Relaxed surfaces of BiScO2 (P63/mmc)

Miller indices refer to the conventional cell with roughly a = 3.3 Å, c = 13.5 Å. A slab's termination, or an adsorbate's site, needn't be the most stable one. Unless it was free, the lattice is the bulk crystal's, which may come from another functional.

A (10-10) slab (6 Bi, 12 O and 6 Sc atoms), relaxed in RPBE:
24
Lattice="3.336 0 0 0 13.8289 0 0 0 22.6041" pbc="T T F"
Bi 0 10.372 7.327
O 0 7.975 7.675
O 0 12.768 7.675
Sc 1.668 7.128 8.539
Sc 1.668 13.615 8.539
Bi 0 3.457 9.218
O 0 1.007 9.405
O 0 5.907 9.405
O 1.668 7.982 10.405
Bi 1.668 10.372 10.377
O 1.668 12.762 10.405
Sc 0 0 11.302
Sc 0 6.914 11.302
O 1.668 1.067 12.2
Bi 1.668 3.457 12.227
O 1.668 5.847 12.2
O 0 7.922 13.199
O 0 12.822 13.199
Bi 0 10.372 13.386
Sc 1.668 0.213 14.066
Sc 1.668 6.701 14.066
O 0 1.061 14.929
O 0 5.854 14.929
Bi 0 3.457 15.277

A (10-10) slab with H added as an adsorbate (12 Bi, 1 H, 24 O and 12 Sc atoms), relaxed in RPBE with the first 26 atoms held:
49
Lattice="6.672 0 0 0 13.8289 0 0 0 22.6041" pbc="T T F"
Bi 0 10.372 6.077
Bi 3.336 10.372 6.077
O 0 7.975 6.425
O 3.336 7.975 6.425
O 0 12.768 6.425
O 3.336 12.768 6.425
Sc 1.668 7.128 7.289
Sc 5.004 7.128 7.289
Sc 1.668 13.615 7.289
Sc 5.004 13.615 7.289
Bi 0 3.457 7.968
Bi 3.336 3.457 7.968
O 0 1.007 8.155
O 3.336 1.007 8.155
O 0 5.907 8.155
O 3.336 5.907 8.155
Bi 1.668 10.372 9.127
Bi 5.004 10.372 9.127
O 1.668 7.982 9.155
O 5.004 7.982 9.155
O 1.668 12.762 9.155
O 5.004 12.762 9.155
Sc 0 0 10.052
Sc 3.336 0 10.052
Sc 0 6.914 10.052
Sc 3.336 6.914 10.052
Bi 1.936 3.443 10.912
O 1.712 1.037 11.004
O 5.018 1.037 11.024
O 1.692 5.849 10.963
O 5.031 5.85 10.983
Bi 5.313 3.448 11.086
O 0.01 12.856 11.931
O 0.015 7.908 11.968
O 3.342 7.899 11.975
O 3.347 12.791 11.975
Bi 0.022 10.332 12.155
Bi 3.342 10.277 12.191
Sc 1.754 0.073 12.807
Sc 4.936 0.064 12.809
Sc 1.684 6.713 12.813
Sc 4.968 6.724 12.821
O 3.332 0.968 13.717
O 3.321 5.859 13.691
O 6.659 5.95 13.796
Bi 3.201 3.462 13.973
O 0.004 0.572 14.081
Bi 6.577 3.777 14.211
H 0.01 0.765 15.029

A (10-10) slab (12 Bi, 24 O and 12 Sc atoms), relaxed in RPBE with the first 26 atoms held:
48
Lattice="6.672 0 0 0 13.8289 0 0 0 22.6041" pbc="T T F"
Bi 0 10.372 6.077
Bi 3.336 10.372 6.077
O 0 7.975 6.425
O 3.336 7.975 6.425
O 0 12.768 6.425
O 3.336 12.768 6.425
Sc 1.668 7.128 7.289
Sc 5.004 7.128 7.289
Sc 1.668 13.615 7.289
Sc 5.004 13.615 7.289
Bi 0 3.457 7.968
Bi 3.336 3.457 7.968
O 0 1.007 8.155
O 3.336 1.007 8.155
O 0 5.907 8.155
O 3.336 5.907 8.155
Bi 1.668 10.372 9.127
Bi 5.004 10.372 9.127
O 1.668 7.982 9.155
O 5.004 7.982 9.155
O 1.668 12.762 9.155
O 5.004 12.762 9.155
Sc 0 0 10.052
Sc 3.336 0 10.052
Sc 0 6.914 10.052
Sc 3.336 6.914 10.052
O 1.691 1.069 10.942
Bi 1.948 3.456 10.946
O 1.69 5.843 10.942
O 5.032 1.061 10.959
Bi 5.313 3.456 11.011
O 5.033 5.849 10.957
O 3.33 7.923 11.949
O 3.326 12.81 11.948
O 0.024 7.926 11.951
O 0.025 12.812 11.953
Bi 0.106 10.383 12.162
Bi 3.251 10.391 12.153
Sc 1.658 0.228 12.814
Sc 4.998 0.218 12.827
Sc 1.663 6.697 12.806
Sc 4.998 6.708 12.817
O 3.325 1.053 13.677
O 6.658 1.066 13.678
O 3.328 5.853 13.677
O 6.663 5.86 13.686
Bi 3.188 3.469 13.994
Bi 6.64 3.476 14.055
